Crystal record: Zn8La4C4As3P (I4mm)

This crystal was modelled from Mg2LaCP (P4mm; itself a randomly generated crystal) by replacing Mg by Zn, then replacing 75% of the P by As in an ordered pattern.

Method
We optimised the atoms and lattice with plane-wave PBE in Quantum ESPRESSO, keeping the symmetry. For comparison we relaxed it with the machine-learned potential MACE-MPA-0.

Computing times, on virtual CPUs of a shared server
Method | k-points | One run
PBE (Quantum ESPRESSO) | 5×5×5 | 3.8 min on 16 CPUs
MACE-MPA-0 | n/a | under 1 s on 1 CPU
One run is the wall time to compute the 20-atom cell from scratch, at fixed geometry with those k-points, plus any analysis of its bands, orbitals and charges, which differs between methods.

The density of states is a broadened average over interpolated bands, and can be 20% or more from the value at the Fermi level itself. The orbitals' densities at the program's own Fermi level add up to more than the PBE density of states. Two such values in three are over 10% too low, and some by half. The formation energy's elemental references include diamond-cubic C and orthorhombic P.

Properties
Method | Formation energy (eV/atom) | Volume per atom (Å³) | Bulk modulus (GPa) | Density of states within 0.4 eV of E_F (states/eV per atom)
PBE | −0.216 | 19.15 | n/a | 0.14
MACE-MPA-0 | −0.245 | 18.92 | 83 | n/a

It has no band gap in PBE, and the states at the Fermi level are mainly La d, C p and As p. PBE in the program GPAW has no result, as it didn't converge within the allowed steps. PBEsol in the program GPAW has no result, as it didn't converge within the allowed steps.

Stability
At 0 K, MACE-MPA-0 finds no imaginary vibration at the zone centre.

Structure
data_Zn8La4C4As3P
_symmetry_space_group_name_H-M 'I4mm'
_symmetry_Int_Tables_number 107
_cell_length_a 8.058
_cell_length_b 8.058
_cell_length_c 11.796
_cell_angle_alpha 90
_cell_angle_beta 90
_cell_angle_gamma 90
loop_
_atom_site_label
_atom_site_fract_x
_atom_site_fract_y
_atom_site_fract_z
C1 0.2497 0.2497 0.2764
Zn1 0 0.2506 0.2286
Zn2 0 0.2472 0.7287
As1 0 0 0.0602
As2 0 0.5 0.0636
P1 0 0 0.5677
La1 0.247 0.247 0.4852